Relaxed structures from a DFT study of these cases:
- bis(cyclopentadienyl)ruthenium adsorbed on a full inhibitor layer of butanal (bound by butanal → C4H7O* + ½ H2; 5.6 per nm²) on bare TiN(100)
- the reaction RuCp2 → C10H9Ru* + H* (by C-H scission, with the H going to the surface's N; RuCp2 = bis(cyclopentadienyl)ruthenium) at a full inhibitor layer of butanal (bound by butanal → C4H7O* + ½ H2; 5.6 per nm²) on bare TiN(100)
- the reaction RuCp2 → C10H9Ru* + H* (by C-H scission, on the surface's metal atoms; RuCp2 = bis(cyclopentadienyl)ruthenium) at a full inhibitor layer of butanal (bound by butanal → C4H7O* + ½ H2; 5.6 per nm²) on bare TiN(100)
- the reaction [C4H7O]* + RuCp2 → C5H5* + [C4H7O]Ru(C5H5)* (RuCp2 = bis(cyclopentadienyl)ruthenium) at a full inhibitor layer of butanal (bound by butanal → C4H7O* + ½ H2; 5.6 per nm²) on bare TiN(100)
- bis(cyclopentadienyl)ruthenium adsorbed on a full inhibitor layer of butanal (bound by butanal → C4H7O* + ½ H2; 5.6 per nm²), less one molecule per cell, on bare TiN(100)
- the reaction RuCp2 → C10H9Ru* + H* (by C-H scission, with the H going to the surface's N; RuCp2 = bis(cyclopentadienyl)ruthenium) at a full inhibitor layer of butanal (bound by butanal → C4H7O* + ½ H2; 5.6 per nm²), less one molecule per cell, on bare TiN(100)
- the reaction [C4H7O]* + RuCp2 → C5H5* + [C4H7O]Ru(C5H5)* (RuCp2 = bis(cyclopentadienyl)ruthenium) at a full inhibitor layer of butanal (bound by butanal → C4H7O* + ½ H2; 5.6 per nm²), less one molecule per cell, on bare TiN(100)

They can include metastable forms and reference structures, such as a clean host or a free molecule. Learned potentials proposed many of the starting structures, and made any amorphous part.

A slab (C50H80N80O10RuTi80), relaxed in r2SCAN+rVV10 with the first 80 atoms held:
301
Lattice="13.3585 0 0 0 13.3585 0 0 0 30" pbc="T T F"
N 0 0 6
N 6.679 0 6
Ti 4.676 0.668 6
Ti 11.355 0.668 6
N 2.672 1.336 6
N 9.351 1.336 6
Ti 0.668 2.004 6
Ti 7.347 2.004 6
N 5.343 2.672 6
N 12.023 2.672 6
Ti 3.34 3.34 6
Ti 10.019 3.34 6
N 1.336 4.008 6
N 8.015 4.008 6
Ti 6.011 4.676 6
Ti 12.691 4.676 6
N 4.008 5.343 6
N 10.687 5.343 6
Ti 2.004 6.011 6
Ti 8.683 6.011 6
N 0 6.679 6
N 6.679 6.679 6
Ti 4.676 7.347 6
Ti 11.355 7.347 6
N 2.672 8.015 6
N 9.351 8.015 6
Ti 0.668 8.683 6
Ti 7.347 8.683 6
N 5.343 9.351 6
N 12.023 9.351 6
Ti 3.34 10.019 6
Ti 10.019 10.019 6
N 1.336 10.687 6
N 8.015 10.687 6
Ti 6.011 11.355 6
Ti 12.691 11.355 6
N 4.008 12.023 6
N 10.687 12.023 6
Ti 2.004 12.691 6
Ti 8.683 12.691 6
Ti 0 0 8.112
Ti 6.679 0 8.112
N 4.676 0.668 8.112
N 11.355 0.668 8.112
Ti 2.672 1.336 8.112
Ti 9.351 1.336 8.112
N 0.668 2.004 8.112
N 7.347 2.004 8.112
Ti 5.343 2.672 8.112
Ti 12.023 2.672 8.112
N 3.34 3.34 8.112
N 10.019 3.34 8.112
Ti 1.336 4.008 8.112
Ti 8.015 4.008 8.112
N 6.011 4.676 8.112
N 12.691 4.676 8.112
Ti 4.008 5.343 8.112
Ti 10.687 5.343 8.112
N 2.004 6.011 8.112
N 8.683 6.011 8.112
Ti 0 6.679 8.112
Ti 6.679 6.679 8.112
N 4.676 7.347 8.112
N 11.355 7.347 8.112
Ti 2.672 8.015 8.112
Ti 9.351 8.015 8.112
N 0.668 8.683 8.112
N 7.347 8.683 8.112
Ti 5.343 9.351 8.112
Ti 12.023 9.351 8.112
N 3.34 10.019 8.112
N 10.019 10.019 8.112
Ti 1.336 10.687 8.112
Ti 8.015 10.687 8.112
N 6.011 11.355 8.112
N 12.691 11.355 8.112
Ti 4.008 12.023 8.112
Ti 10.687 12.023 8.112
N 2.004 12.691 8.112
N 8.683 12.691 8.112
Ti 4.666 0.647 10.224
Ti 11.369 0.658 10.221
N 2.674 1.342 10.23
N 9.353 1.33 10.242
Ti 0.669 1.987 10.221
Ti 7.348 2.023 10.212
N 5.338 2.665 10.241
N 12.022 2.676 10.225
Ti 3.347 3.365 10.217
Ti 10.003 3.351 10.208
N 1.327 4.006 10.249
Ti 6.012 4.666 10.231
Ti 12.679 4.711 10.211
Ti 2.015 6.007 10.237
Ti 8.71 6.007 10.227
Ti 4.672 7.346 10.232
Ti 11.353 7.355 10.231
Ti 0.64 8.668 10.226
Ti 7.359 8.713 10.228
Ti 3.372 10.037 10.22
Ti 10.031 9.996 10.229
N 1.338 10.677 10.236
Ti 6.003 11.33 10.22
Ti 12.687 11.363 10.229
N 10.683 12.016 10.236
Ti 1.993 12.691 10.222
Ti 8.677 12.67 10.22
N 6.678 13.355 10.234
N 8.012 4.013 10.263
N 4.012 5.348 10.27
N 10.688 5.349 10.262
N 0.003 6.684 10.272
N 6.689 6.684 10.258
N 2.669 8.023 10.259
N 9.35 8.012 10.274
N 5.349 9.342 10.267
N 12.024 9.353 10.274
N 8.02 10.688 10.27
N 4.007 12.025 10.264
N 0.001 13.356 10.266
Ti 6.669 0 12.207
Ti 2.664 1.331 12.209
Ti 12.033 2.65 12.196
N 12.68 4.655 12.246
Ti 1.328 10.697 12.21
Ti 10.696 12.044 12.22
N 4.671 0.674 12.332
N 11.352 0.673 12.345
Ti 9.332 1.333 12.298
N 0.667 2.006 12.331
N 7.325 1.979 12.286
Ti 5.341 2.677 12.301
N 3.312 3.328 12.296
N 10.042 3.33 12.261
Ti 1.333 4.02 12.303
N 6.041 4.675 12.319
N 2.034 6.017 12.323
N 8.677 5.99 12.294
Ti 6.673 6.671 12.255
N 4.679 7.327 12.316
N 11.361 7.35 12.314
Ti 2.692 8.008 12.288
N 0.675 8.696 12.34
N 7.338 8.688 12.289
N 3.328 10.035 12.268
N 10.027 10.037 12.308
N 6.01 11.364 12.32
N 12.696 11.366 12.32
N 1.999 12.693 12.314
N 8.686 12.707 12.316
Ti 8.017 3.992 12.43
Ti 13.342 6.695 12.441
Ti 4.009 5.333 12.471
Ti 10.693 5.317 12.543
Ti 9.366 8.02 12.492
Ti 5.359 9.367 12.481
Ti 8.023 10.704 12.543
Ti 0.007 0.012 12.597
Ti 12.035 9.361 12.589
Ti 3.998 12.034 12.557
O 8.206 3.591 14.344
O 0.118 6.349 14.322
O 9.128 8 14.317
O 5.111 9.195 14.33
O 0.036 0.023 14.417
O 4.212 4.995 14.375
O 10.734 5.242 14.361
O 11.982 9.362 14.412
O 7.966 10.822 14.377
O 3.922 12.056 14.386
H 7.912 0.936 14.734
H 3.748 2.358 14.677
C 9.096 2.692 14.696
H 12.937 3.768 14.714
H 2.636 9.914 14.692
C 8.916 1.342 14.8
C 5.021 4.04 14.798
C 0.907 5.398 14.768
C 4.751 2.708 14.891
H 10.091 3.089 14.909
C 0.603 4.078 14.899
H 7.914 5.746 14.942
C 4.16 8.527 14.975
H 6.015 4.366 15.111
H 1.91 5.716 15.061
C 2.88 8.945 15.114
H 9.867 12.809 15.085
H 10.953 0.827 15.2
C 8.137 7.821 15.181
H 5.677 0.81 15.279
H 1.523 2.178 15.291
H 6.332 11.685 15.271
C 7.535 6.643 15.426
H 4.497 7.6 15.438
C 9.95 0.479 15.461
H 1.049 7.911 15.525
C 7.317 11.25 15.458
C 10.762 5.582 15.647
C 11.389 9.524 15.593
H 10.677 10.352 15.634
C 3.441 12.326 15.598
H 2.683 13.114 15.633
C 5.61 1.81 15.728
C 1.483 3.187 15.721
H 2.498 3.587 15.702
H 7.845 8.718 15.728
C 13.254 13.29 15.74
H 6.619 2.221 15.777
H 10.45 6.606 15.846
H 0.007 11.216 15.843
C 1.883 8.363 16.07
H 13.136 0.89 16.245
H 5.65 6.055 16.301
H 11.459 3.746 16.38
C 13.247 12.135 16.411
C 11.147 4.757 16.629
H 2.951 6.533 16.615
C 6.622 6.464 16.599
H 12.32 7.922 16.553
H 1.429 9.207 16.606
H 4.55 10.876 16.601
C 11.62 8.748 16.658
C 7.814 11.117 16.696
C 3.826 11.68 16.706
H 8.784 10.637 16.799
C 9.769 0.478 16.979
H 4.014 1.321 17.127
C 5.045 1.68 17.144
H 7.532 4.574 17.141
C 2.456 7.385 17.089
H 6.418 7.439 17.057
H 8.726 0.29 17.234
C 1.027 3.105 17.178
H 13.35 2.77 17.268
H 10.043 1.452 17.392
H 10.379 13.065 17.456
C 7.265 5.522 17.619
H 5.633 0.974 17.736
H 1.656 2.407 17.736
H 5.06 2.646 17.655
H 1.097 4.087 17.651
H 1.668 6.988 17.734
H 3.198 7.873 17.726
H 6.201 12.065 17.7
C 7.102 11.499 17.948
C 13.029 12.003 17.883
H 8.192 5.955 18.005
H 10.088 8.187 18.034
C 10.916 8.909 17.968
H 10.446 9.897 18.019
H 12.072 11.488 18.043
H 2.456 12.667 17.991
H 4.025 4.733 18.148
C 11.205 5.137 18.07
C 3.322 12.002 18.074
H 10.709 6.1 18.214
H 6.058 9.617 18.236
H 0.419 11.313 18.285
H 12.272 0.629 18.368
H 12.252 5.282 18.374
H 2.22 10.149 18.382
H 6.601 5.307 18.458
H 0.65 0.446 18.599
H 7.732 12.159 18.556
H 4.084 12.567 18.63
H 9.538 3.904 18.722
C 13.049 13.292 18.691
C 6.737 10.271 18.788
H 11.113 3.129 18.887
C 2.969 10.758 18.889
H 7.073 2.818 19.002
C 10.583 4.08 18.982
H 7.63 9.688 19.029
H 3.849 10.131 19.037
H 12.294 7.712 19.138
C 3.855 4.878 19.205
C 11.838 8.704 19.168
H 12.648 9.435 19.173
H 2.491 3.183 19.74
H 5.038 6.726 19.658
H 6.257 10.557 19.727
H 12.882 13.08 19.748
H 2.581 11.029 19.874
C 6.803 2.892 20.044
C 3.038 4.06 20.046
H 10.63 4.38 20.031
C 4.39 5.934 20.004
H 11.291 8.793 20.109
H 5.431 1.147 20.337
H 7.93 4.701 20.724
C 5.934 2.007 20.752
Ru 5.084 4.017 20.792
C 7.257 3.891 20.958
C 3.904 5.77 21.337
C 3.067 4.613 21.363
C 5.853 2.458 22.105
C 6.671 3.623 22.232
H 2.545 4.226 22.224
H 4.123 6.413 22.175
H 5.28 1.997 22.894
H 6.825 4.194 23.135

A slab (C50H80N80O10RuTi80), relaxed in r2SCAN+rVV10 with the first 80 atoms held:
301
Lattice="13.3585 0 0 0 13.3585 0 0 0 30" pbc="T T F"
N 0 0 6
N 6.679 0 6
Ti 4.676 0.668 6
Ti 11.355 0.668 6
N 2.672 1.336 6
N 9.351 1.336 6
Ti 0.668 2.004 6
Ti 7.347 2.004 6
N 5.343 2.672 6
N 12.023 2.672 6
Ti 3.34 3.34 6
Ti 10.019 3.34 6
N 1.336 4.008 6
N 8.015 4.008 6
Ti 6.011 4.676 6
Ti 12.691 4.676 6
N 4.008 5.343 6
N 10.687 5.343 6
Ti 2.004 6.011 6
Ti 8.683 6.011 6
N 0 6.679 6
N 6.679 6.679 6
Ti 4.676 7.347 6
Ti 11.355 7.347 6
N 2.672 8.015 6
N 9.351 8.015 6
Ti 0.668 8.683 6
Ti 7.347 8.683 6
N 5.343 9.351 6
N 12.023 9.351 6
Ti 3.34 10.019 6
Ti 10.019 10.019 6
N 1.336 10.687 6
N 8.015 10.687 6
Ti 6.011 11.355 6
Ti 12.691 11.355 6
N 4.008 12.023 6
N 10.687 12.023 6
Ti 2.004 12.691 6
Ti 8.683 12.691 6
Ti 0 0 8.112
Ti 6.679 0 8.112
N 4.676 0.668 8.112
N 11.355 0.668 8.112
Ti 2.672 1.336 8.112
Ti 9.351 1.336 8.112
N 0.668 2.004 8.112
N 7.347 2.004 8.112
Ti 5.343 2.672 8.112
Ti 12.023 2.672 8.112
N 3.34 3.34 8.112
N 10.019 3.34 8.112
Ti 1.336 4.008 8.112
Ti 8.015 4.008 8.112
N 6.011 4.676 8.112
N 12.691 4.676 8.112
Ti 4.008 5.343 8.112
Ti 10.687 5.343 8.112
N 2.004 6.011 8.112
N 8.683 6.011 8.112
Ti 0 6.679 8.112
Ti 6.679 6.679 8.112
N 4.676 7.347 8.112
N 11.355 7.347 8.112
Ti 2.672 8.015 8.112
Ti 9.351 8.015 8.112
N 0.668 8.683 8.112
N 7.347 8.683 8.112
Ti 5.343 9.351 8.112
Ti 12.023 9.351 8.112
N 3.34 10.019 8.112
N 10.019 10.019 8.112
Ti 1.336 10.687 8.112
Ti 8.015 10.687 8.112
N 6.011 11.355 8.112
N 12.691 11.355 8.112
Ti 4.008 12.023 8.112
Ti 10.687 12.023 8.112
N 2.004 12.691 8.112
N 8.683 12.691 8.112
N 6.678 0 10.234
Ti 4.667 0.649 10.224
Ti 11.367 0.658 10.223
N 2.675 1.339 10.229
N 9.353 1.332 10.243
Ti 0.669 1.983 10.22
Ti 7.349 2.025 10.215
N 5.339 2.667 10.244
N 12.023 2.675 10.226
Ti 3.348 3.361 10.212
Ti 10.004 3.352 10.209
N 1.328 4.005 10.247
Ti 6.016 4.669 10.234
Ti 12.677 4.71 10.207
Ti 2.011 6.011 10.236
Ti 8.708 6.007 10.228
Ti 4.671 7.346 10.23
Ti 11.357 7.354 10.23
Ti 0.642 8.667 10.229
Ti 7.351 8.712 10.232
Ti 3.372 10.035 10.226
Ti 10.031 9.996 10.228
N 1.339 10.676 10.242
Ti 6.003 11.336 10.218
Ti 12.689 11.361 10.233
N 10.684 12.016 10.235
Ti 1.999 12.687 10.222
Ti 8.677 12.673 10.219
N 8.013 4.013 10.264
N 4.011 5.347 10.262
N 10.687 5.35 10.26
N 0.003 6.683 10.276
N 6.689 6.684 10.263
N 2.668 8.025 10.258
N 9.349 8.013 10.275
N 5.347 9.344 10.269
N 12.025 9.352 10.274
N 8.02 10.689 10.269
N 4.009 12.025 10.265
N 0.002 13.353 10.264
Ti 6.67 0.007 12.206
Ti 2.668 1.33 12.21
Ti 12.034 2.649 12.199
N 12.677 4.654 12.234
Ti 1.334 10.696 12.221
Ti 10.694 12.041 12.217
N 4.673 0.677 12.331
N 11.353 0.67 12.349
Ti 9.339 1.337 12.301
N 0.668 1.998 12.338
N 7.326 1.984 12.294
Ti 5.338 2.682 12.31
N 3.309 3.322 12.286
N 10.047 3.331 12.258
Ti 1.329 4.005 12.295
N 6.039 4.679 12.322
N 2.03 6.011 12.315
N 8.679 5.989 12.287
Ti 6.671 6.674 12.28
N 4.681 7.326 12.306
N 11.36 7.348 12.313
Ti 2.688 8.012 12.301
N 0.673 8.689 12.345
N 7.332 8.699 12.289
N 3.331 10.038 12.287
N 10.027 10.035 12.305
N 6.01 11.373 12.305
N 12.695 11.361 12.328
N 2.011 12.689 12.309
N 8.685 12.71 12.314
Ti 8.02 3.999 12.431
Ti 3.998 5.332 12.425
Ti 10.698 5.322 12.544
Ti 13.351 6.681 12.461
Ti 9.371 8.02 12.471
Ti 5.352 9.359 12.472
Ti 8.018 10.711 12.529
Ti 0.007 0.011 12.556
Ti 12.033 9.354 12.591
Ti 4.003 12.04 12.568
O 8.244 3.627 14.344
O 4.122 5.019 14.343
O 0.143 6.271 14.315
O 9.074 7.947 14.306
O 5.08 9.278 14.34
O 10.743 5.271 14.36
O 11.95 9.328 14.411
O 7.986 10.835 14.362
O 3.963 12.127 14.411
O 0.07 13.283 14.405
H 3.298 7.261 14.497
H 7.974 0.963 14.714
C 9.137 2.734 14.701
H 12.806 3.728 14.66
C 8.971 1.382 14.793
H 3.76 2.374 14.771
C 4.975 4.107 14.761
C 0.867 5.27 14.775
C 4.762 2.77 14.901
H 10.125 3.137 14.936
C 0.485 3.969 14.883
H 5.969 4.475 15.027
C 7.926 7.853 14.966
C 3.027 8.21 14.965
C 3.953 9.198 15.016
H 1.423 2.052 15.143
H 1.879 5.525 15.103
H 7.769 5.751 15.127
H 9.957 12.87 15.084
H 0.901 8.363 15.235
H 7.481 8.807 15.238
H 12.115 11.941 15.233
H 11.004 0.912 15.282
C 7.301 6.713 15.327
H 5.71 0.917 15.424
H 6.693 12.07 15.377
C 12.968 12.586 15.447
H 2.758 0.041 15.479
C 9.997 0.534 15.484
H 6.742 2.349 15.515
C 7.487 11.324 15.492
C 10.583 5.609 15.638
C 11.355 9.493 15.591
H 10.639 10.32 15.627
C 3.544 12.644 15.566
C 5.741 1.974 15.711
C 1.268 2.986 15.699
H 3.764 10.054 15.658
H 10.107 6.576 15.787
C 1.803 8.235 15.84
H 2.25 3.413 15.922
H 5.245 6.339 15.88
C 6.155 6.778 16.296
H 1.693 7.25 16.298
H 11.462 3.899 16.483
H 5.914 7.828 16.488
H 1.779 10.298 16.543
H 12.244 7.874 16.565
C 10.965 4.846 16.67
C 11.566 8.721 16.662
H 8.65 10.133 16.735
C 7.896 10.915 16.7
C 0.114 12.664 16.682
H 12.978 2.103 16.812
H 4.792 11.498 16.774
C 4.023 12.267 16.761
H 0.973 13.304 16.845
C 1.82 9.28 16.94
C 9.742 0.496 16.99
C 0.541 2.659 17.005
H 8.697 0.257 17.193
C 5.454 2.114 17.205
H 3.11 5.631 17.257
H 9.954 1.473 17.429
H 4.414 1.877 17.43
H 6.848 5.054 17.425
H 5.634 3.146 17.514
H 0.296 3.573 17.547
H 10.362 13.105 17.484
C 6.507 6.076 17.61
H 0.951 9.143 17.585
H 2.718 9.191 17.557
H 11.921 11.551 17.612
H 1.166 2.045 17.658
H 6.097 1.461 17.801
H 6.659 12.227 17.831
H 2.856 0.256 17.932
C 12.893 11.978 17.872
H 0.668 6.505 18.036
H 10.002 8.229 18.027
C 10.856 8.919 17.964
H 10.423 9.924 17.999
C 7.339 11.385 17.999
C 10.731 5.216 18.096
C 2.567 5.315 18.137
H 10.117 6.12 18.14
H 7.321 6.598 18.122
H 5.781 9.89 18.128
C 3.597 12.822 18.081
H 0.158 11.125 18.16
H 5.644 6.033 18.281
H 9.108 3.813 18.44
H 11.686 5.46 18.579
C 1.28 5.781 18.553
H 8.147 11.763 18.638
H 4.457 13.303 18.56
C 6.613 10.257 18.734
H 2.139 11.322 18.674
H 12.137 0.415 18.847
H 10.7 3.203 18.904
C 10.065 4.093 18.889
H 7.286 9.413 18.907
H 3.95 3.814 19.06
C 3.015 4.35 19.093
H 4.521 8.358 19.106
C 3.056 11.772 19.051
C 12.771 12.914 19.074
H 12.201 7.706 19.163
C 11.746 8.699 19.185
H 12.555 9.43 19.222
H 3.781 10.969 19.198
H 0.395 13.298 19.362
H 6.221 10.583 19.7
C 0.936 5.105 19.765
H 9.884 4.39 19.924
H 12.35 12.394 19.938
C 4.049 8.006 20.011
H 2.104 9.118 20.044
H 2.847 12.215 20.027
C 2.008 4.22 20.098
Ru 2.742 6.274 20.082
H 11.172 8.782 20.11
H 0.024 5.235 20.328
C 2.77 8.406 20.507
H 5.554 6.561 20.824
C 4.596 7.048 20.919
H 2.047 3.567 20.955
C 2.525 7.692 21.72
C 3.653 6.853 21.975
H 1.644 7.775 22.336
H 3.774 6.192 22.819

A slab (C40H70N80O10Ti80), relaxed in r2SCAN+rVV10 with the first 80 atoms held:
280
Lattice="13.3585 0 0 0 13.3585 0 0 0 27.5" pbc="T T F"
N 0 0 6
N 6.679 0 6
Ti 4.676 0.668 6
Ti 11.355 0.668 6
N 2.672 1.336 6
N 9.351 1.336 6
Ti 0.668 2.004 6
Ti 7.347 2.004 6
N 5.343 2.672 6
N 12.023 2.672 6
Ti 3.34 3.34 6
Ti 10.019 3.34 6
N 1.336 4.008 6
N 8.015 4.008 6
Ti 6.011 4.676 6
Ti 12.691 4.676 6
N 4.008 5.343 6
N 10.687 5.343 6
Ti 2.004 6.011 6
Ti 8.683 6.011 6
N 0 6.679 6
N 6.679 6.679 6
Ti 4.676 7.347 6
Ti 11.355 7.347 6
N 2.672 8.015 6
N 9.351 8.015 6
Ti 0.668 8.683 6
Ti 7.347 8.683 6
N 5.343 9.351 6
N 12.023 9.351 6
Ti 3.34 10.019 6
Ti 10.019 10.019 6
N 1.336 10.687 6
N 8.015 10.687 6
Ti 6.011 11.355 6
Ti 12.691 11.355 6
N 4.008 12.023 6
N 10.687 12.023 6
Ti 2.004 12.691 6
Ti 8.683 12.691 6
Ti 0 0 8.112
Ti 6.679 0 8.112
N 4.676 0.668 8.112
N 11.355 0.668 8.112
Ti 2.672 1.336 8.112
Ti 9.351 1.336 8.112
N 0.668 2.004 8.112
N 7.347 2.004 8.112
Ti 5.343 2.672 8.112
Ti 12.023 2.672 8.112
N 3.34 3.34 8.112
N 10.019 3.34 8.112
Ti 1.336 4.008 8.112
Ti 8.015 4.008 8.112
N 6.011 4.676 8.112
N 12.691 4.676 8.112
Ti 4.008 5.343 8.112
Ti 10.687 5.343 8.112
N 2.004 6.011 8.112
N 8.683 6.011 8.112
Ti 0 6.679 8.112
Ti 6.679 6.679 8.112
N 4.676 7.347 8.112
N 11.355 7.347 8.112
Ti 2.672 8.015 8.112
Ti 9.351 8.015 8.112
N 0.668 8.683 8.112
N 7.347 8.683 8.112
Ti 5.343 9.351 8.112
Ti 12.023 9.351 8.112
N 3.34 10.019 8.112
N 10.019 10.019 8.112
Ti 1.336 10.687 8.112
Ti 8.015 10.687 8.112
N 6.011 11.355 8.112
N 12.691 11.355 8.112
Ti 4.008 12.023 8.112
Ti 10.687 12.023 8.112
N 2.004 12.691 8.112
N 8.683 12.691 8.112
N 6.678 -0.001 10.234
Ti 4.666 0.647 10.224
Ti 11.367 0.658 10.219
N 2.674 1.339 10.229
N 9.353 1.332 10.241
Ti 0.669 1.984 10.22
Ti 7.349 2.025 10.213
N 5.339 2.666 10.241
N 12.023 2.676 10.225
Ti 3.349 3.36 10.212
Ti 10.003 3.354 10.207
N 1.328 4.005 10.247
Ti 6.018 4.67 10.235
Ti 12.678 4.71 10.208
Ti 2.011 6.01 10.236
Ti 8.705 6.006 10.229
Ti 4.675 7.345 10.232
Ti 11.356 7.354 10.227
Ti 0.642 8.67 10.228
Ti 7.349 8.711 10.234
Ti 3.373 10.036 10.226
Ti 10.032 9.999 10.227
N 1.34 10.677 10.242
Ti 6.001 11.335 10.219
Ti 12.69 11.362 10.233
N 10.684 12.017 10.235
Ti 1.999 12.686 10.225
Ti 8.677 12.671 10.219
N 8.013 4.013 10.265
N 4.012 5.347 10.263
N 10.687 5.35 10.259
N 0.003 6.683 10.272
N 6.69 6.684 10.265
N 2.668 8.025 10.258
N 9.349 8.013 10.273
N 5.346 9.344 10.27
N 12.024 9.353 10.274
N 8.018 10.689 10.269
N 4.007 12.025 10.265
N 0.003 13.354 10.264
Ti 6.669 0.006 12.206
Ti 2.667 1.33 12.21
Ti 12.033 2.651 12.197
N 12.68 4.652 12.24
Ti 1.336 10.696 12.221
Ti 10.693 12.041 12.217
N 4.672 0.674 12.329
N 11.35 0.673 12.339
Ti 9.341 1.335 12.296
N 0.668 2.001 12.338
N 7.327 1.981 12.293
Ti 5.342 2.68 12.307
N 3.309 3.321 12.282
N 10.048 3.332 12.258
Ti 1.33 4.009 12.299
N 6.042 4.676 12.321
N 2.031 6.012 12.316
N 8.682 5.986 12.286
Ti 6.675 6.671 12.29
N 4.682 7.325 12.31
N 11.359 7.35 12.312
Ti 2.686 8.01 12.295
N 0.673 8.692 12.344
N 7.332 8.702 12.289
N 3.33 10.037 12.292
N 10.026 10.036 12.305
N 6.007 11.373 12.307
N 12.695 11.365 12.334
N 2.01 12.689 12.319
N 8.685 12.709 12.314
Ti 8.024 3.992 12.437
Ti 4.001 5.329 12.424
Ti 13.347 6.687 12.446
Ti 10.696 5.321 12.545
Ti 9.376 8.023 12.458
Ti 5.347 9.358 12.479
Ti 8.015 10.712 12.538
Ti 0.002 0.015 12.556
Ti 12.032 9.357 12.589
Ti 4.002 12.042 12.584
O 8.254 3.597 14.348
O 4.133 4.99 14.339
O 0.126 6.31 14.31
O 9.087 7.941 14.299
O 5.081 9.281 14.342
O 10.741 5.27 14.362
O 11.943 9.344 14.413
O 7.972 10.83 14.366
O 3.957 12.129 14.427
O 0.032 13.341 14.405
H 3.29 7.285 14.494
H 8.003 0.93 14.72
H 3.78 2.329 14.715
C 9.154 2.709 14.702
H 12.877 3.74 14.732
C 4.985 4.073 14.744
C 8.998 1.355 14.796
C 0.886 5.342 14.772
C 4.778 2.731 14.859
H 10.142 3.119 14.928
C 0.548 4.032 14.921
C 7.926 7.822 14.927
H 5.977 4.437 15.025
C 3.041 8.218 15.007
H 10.044 12.858 15.002
H 1.897 5.63 15.073
H 7.802 5.717 15.083
C 3.976 9.196 15.057
H 7.455 8.764 15.194
H 11.038 0.919 15.29
C 7.311 6.67 15.269
H 0.921 8.224 15.301
H 12.701 11.617 15.287
H 5.714 0.874 15.376
H 1.413 2.116 15.352
C 10.04 0.502 15.456
H 6.743 2.306 15.525
C 7.493 11.255 15.531
H 6.713 12.02 15.469
C 13.136 12.599 15.485
H 2.532 13.169 15.479
C 10.649 5.638 15.638
C 11.352 9.574 15.585
H 10.67 10.43 15.595
C 3.44 12.568 15.578
C 5.736 1.926 15.683
H 2.431 3.509 15.738
H 3.828 10.033 15.736
C 1.405 3.135 15.761
H 5.255 6.292 15.849
H 10.228 6.63 15.788
C 1.834 8.218 15.903
C 6.173 6.724 16.25
H 1.728 10.333 16.424
H 11.461 3.892 16.471
H 1.802 7.268 16.451
H 5.941 7.772 16.459
H 12.203 7.967 16.609
C 11.032 4.871 16.666
C 11.548 8.833 16.681
H 8.662 9.975 16.669
C 7.913 10.761 16.703
C 0.034 13.013 16.732
H 4.844 11.649 16.815
C 3.954 12.274 16.783
H 0.477 0.637 16.858
C 1.78 9.352 16.907
C 9.768 0.365 16.954
H 8.732 0.073 17.13
C 5.391 2.04 17.166
C 0.935 3.102 17.219
H 4.338 1.813 17.335
H 13.273 2.721 17.307
H 6.842 4.972 17.349
H 10.415 12.968 17.405
H 9.94 1.321 17.455
H 5.569 3.06 17.512
C 6.556 6.009 17.547
H 0.895 9.249 17.536
H 2.663 9.347 17.55
H 0.952 4.108 17.642
H 5.994 1.359 17.774
H 1.584 2.464 17.826
H 12.32 11.495 17.766
H 2.451 13.263 17.92
H 7.415 6.494 18.018
C 10.872 9.1 17.989
H 10.449 10.11 17.988
C 7.41 11.156 18.047
H 6.687 11.974 17.96
C 13.119 12.216 17.965
C 10.892 5.272 18.095
H 10.016 8.419 18.11
C 3.412 12.764 18.087
H 10.387 6.241 18.154
H 0.638 11.613 18.224
H 5.729 6.004 18.261
H 5.911 9.595 18.252
H 4.084 0.171 18.489
H 9.123 4.082 18.508
H 11.884 5.409 18.546
H 8.241 11.547 18.65
H 7.505 9.143 18.848
C 6.79 9.966 18.785
H 10.643 3.268 18.893
C 10.126 4.232 18.915
H 2.534 10.938 18.909
H 11.904 0.364 18.965
H 12.228 7.92 19.203
C 11.798 8.924 19.191
H 12.623 9.638 19.163
C 3.279 11.689 19.166
C 12.776 13.097 19.164
H 4.231 11.173 19.313
H 0.252 0.404 19.4
H 6.492 10.233 19.801
H 10.032 4.535 19.959
H 11.257 9.068 20.128
H 2.992 12.139 20.118
H 12.57 12.495 20.051
